Relaxed structures from a DFT study of these cases:
- solid Cd(C8H20N2)(hfac)2 (C8H20N2 has SMILES CCN(C)CCN(C)CC); molecular crystal, 4 formula units per primitive cell, an ordered model of a disordered crystal
- gaseous Cd(C8H20N2)(hfac)2 (C8H20N2 has SMILES CCN(C)CCN(C)CC); 4 formula units per primitive cell, an ordered model of a disordered crystal

They can include metastable forms, forms that only their symmetry keeps from distorting, and reference structures, such as a clean host or a free molecule. Many lattices were held, and may come from another functional.

The crystal (CdC18H22N2O4F12), relaxed in rev-vdW-DF2 with the lattice free:
{"group": "P2_1/c", "cell": {"a": 9.108, "b": 17.1, "c": 17.762, "beta": 115.72}, "sites": [["C", "4e", 0.0358, 0.0865, 0.881], ["C", "4e", 0.0507, 0.6983, 0.3632], ["C", "4e", 0.1249, 0.6032, 0.633], ["C", "4e", 0.1345, 0.1393, 0.8632], ["C", "4e", 0.1426, 0.0635, 0.3832], ["C", "4e", 0.1487, 0.1394, 0.5035], ["C", "4e", 0.1966, 0.6543, 0.3641], ["C", "4e", 0.2055, 0.0792, 0.4691], ["C", "4e", 0.2166, 0.5061, 0.8557], ["C", "4e", 0.2189, 0.5396, 0.6095], ["C", "4e", 0.2271, 0.1461, 0.5999], ["C", "4e", 0.301, 0.5735, 0.1427], ["C", "4e", 0.3089, 0.1119, 0.8819], ["C", "4e", 0.341, 0.7285, 0.8538], ["C", "4e", 0.3749, 0.7, 0.1039], ["C", "4e", 0.412, 0.6441, 0.3187], ["C", "4e", 0.4676, 0.6656, 0.2517], ["C", "4e", 0.4756, 0.1707, 0.4055], ["Cd", "4e", 0.1058, 0.7128, 0.1746], ["F", "4e", 0.1034, 0.5637, 0.8217], ["F", "4e", 0.1237, 0.1162, 0.6298], ["F", "4e", 0.1447, 0.0319, 0.0927], ["F", "4e", 0.2352, 0.5621, 0.5394], ["F", "4e", 0.2555, 0.2222, 0.6243], ["F", "4e", 0.2643, 0.0163, 0.296], ["F", "4e", 0.3292, 0.0328, 0.8892], ["F", "4e", 0.3496, 0.5392, 0.9193], ["F", "4e", 0.3532, 0.136, 0.822], ["F", "4e", 0.3716, 0.1072, 0.6391], ["F", "4e", 0.3718, 0.5293, 0.6713], ["F", "4e", 0.4185, 0.1434, 0.9564], ["H", "4e", 0.0091, 0.1617, 0.1073], ["H", "4e", 0.0398, 0.2115, 0.201], ["H", "4e", 0.0846, 0.7466, 0.8985], ["H", "4e", 0.0858, 0.0293, 0.9058], ["H", "4e", 0.1569, 0.5967, 0.3346], ["H", "4e", 0.2071, 0.5699, 0.0776], ["H", "4e", 0.2411, 0.6916, 0.8519], ["H", "4e", 0.2531, 0.5446, 0.1827], ["H", "4e", 0.2653, 0.6963, 0.0436], ["H", "4e", 0.2885, 0.6445, 0.4293], ["H", "4e", 0.3063, 0.0436, 0.5116], ["H", "4e", 0.3645, 0.1729, 0.346], ["H", "4e", 0.3694, 0.5831, 0.3105], ["H", "4e", 0.3902, 0.7382, 0.623], ["H", "4e", 0.3961, 0.6991, 0.8174], ["H", "4e", 0.4109, 0.5416, 0.1487], ["H", "4e", 0.426, 0.1285, 0.2386], ["H", "4e", 0.4336, 0.7346, 0.9194], ["H", "4e", 0.4536, 0.2087, 0.4494], ["H", "4e", 0.4818, 0.1476, 0.1193], ["H", "4e", 0.4916, 0.2268, 0.2415], ["H", "4e", 0.4926, 0.1108, 0.4305], ["N", "4e", 0.2777, 0.6941, 0.3175], ["N", "4e", 0.3365, 0.6565, 0.166], ["O", "4e", 0.03, 0.0974, 0.3224], ["O", "4e", 0.0372, 0.1889, 0.4678], ["O", "4e", 0.1049, 0.2084, 0.8352], ["O", "4e", 0.2073, 0.6645, 0.6621]]}

A free molecule (18 C, 1 Cd, 12 F, 22 H, 2 N and 4 O atoms), relaxed in rev-vdW-DF2:
59
pbc="F F F"
H 3.787 -2.344 -0.796
H 1.569 3.399 -2.586
H -3.794 -2.625 -1.951
H -4.137 -1.216 -2.969
H -4.697 -1.237 -1.288
H 1.552 1.019 2.53
H 1.6 0.745 4.283
H 0.727 2.148 3.641
H -1.203 -2.755 0.92
H -1.097 -2.909 -0.842
H -2.666 -3.205 -0.014
H -2.214 2.067 3.15
H -2.319 2.013 1.354
H -0.823 2.556 2.122
H -2.648 0.241 -1.631
H -1.75 -1.149 -2.254
H 0.025 -0.841 3.346
H -0.887 0.349 4.321
H -3.833 -1.321 0.994
H -3.353 0.323 0.521
H -3.032 -0.203 2.972
H -1.87 -1.473 2.539
F 2.641 -3.651 2.405
F 4.451 -3.006 1.341
F 3.487 -1.658 2.782
F 1.928 -2.268 -3.931
F 3.947 -2.036 -3.098
F 2.761 -0.259 -3.61
F -1.821 2.372 -3.526
F -0.384 4.021 -3.713
F -1.981 4.125 -2.21
F 3.847 3.325 -2.079
F 4.268 1.363 -1.186
F 4.02 3.128 0.101
O 1.213 -1.585 1.189
O 0.877 -0.976 -1.687
O -0.907 1.871 -0.95
O 1.8 1.427 0.096
C 2.789 -1.962 -0.598
C 1.162 2.767 -1.802
C 2.322 -1.985 0.723
C 2.042 -1.468 -1.681
C -0.225 2.568 -1.759
C 2.051 2.193 -0.878
C 3.245 -2.582 1.809
C 2.688 -1.514 -3.086
C -1.094 3.284 -2.817
C 3.557 2.514 -1.024
C -3.867 -1.528 -1.949
C 0.962 1.091 3.456
C -1.749 -2.587 -0.018
C -1.659 1.853 2.215
C -2.553 -0.854 -1.56
C -0.28 0.215 3.4
C -2.963 -0.649 0.862
C -2.274 -0.501 2.219
N -2.054 -1.153 -0.187
N -1.153 0.466 2.219
Cd -0.032 0.054 0.166

A free molecule (18 C, 1 Cd, 12 F, 22 H, 2 N and 4 O atoms), relaxed in rev-vdW-DF2:
59
pbc="F F F"
H -0.728 3.79 2.923
H -3.063 -3.72 -0.466
H -1.866 1.732 -1.82
H -1.874 2.234 -3.525
H -1.045 3.233 -2.32
H 2.395 -2.243 3.188
H 1.607 -3.243 1.955
H 0.855 -1.713 2.476
H 2.088 2.278 -0.381
H 0.584 3.08 -0.866
H 1.95 2.987 -2.027
H 2.568 -3.07 -0.902
H 1.14 -2.337 -1.712
H 0.949 -3.108 -0.128
H 0.592 1.878 -3.699
H -0.299 0.39 -3.267
H 2.849 -0.437 1.614
H 3.568 -1.955 1.002
H 2.705 0.798 -2.759
H 1.538 -0.54 -2.735
H 3.601 -0.914 -1.328
H 3.137 0.454 -0.296
F 1.317 3.828 4.061
F 2.136 1.794 4.171
F 2.786 3.156 2.572
F -2.907 4.417 2.385
F -4.04 2.761 1.498
F -2.928 4.147 0.203
F -2.982 -1.779 -3.623
F -3.268 -3.792 -2.796
F -1.292 -3.183 -3.541
F -3.477 -4.3 1.753
F -3.086 -2.63 3.121
F -1.488 -4.066 2.659
O 0.977 1.171 1.753
O -1.733 1.589 0.624
O -1.232 -1.167 -1.588
O -1.318 -1.533 1.354
C -0.601 2.912 2.295
C -2.415 -2.857 -0.34
C 0.609 2.209 2.376
C -1.653 2.555 1.433
C -1.977 -2.184 -1.489
C -2.048 -2.487 0.966
C 1.706 2.76 3.315
C -2.894 3.479 1.397
C -2.4 -2.747 -2.865
C -2.546 -3.379 2.129
C -1.262 2.195 -2.612
C 1.812 -2.205 2.255
C 1.407 2.449 -1.224
C 1.628 -2.504 -0.743
C -0.008 1.386 -2.903
C 2.611 -1.434 1.217
C 1.978 0.258 -2.117
C 2.732 -0.345 -0.936
N 0.876 1.166 -1.724
N 1.901 -1.217 -0.076
Cd -0.172 0.003 0.111
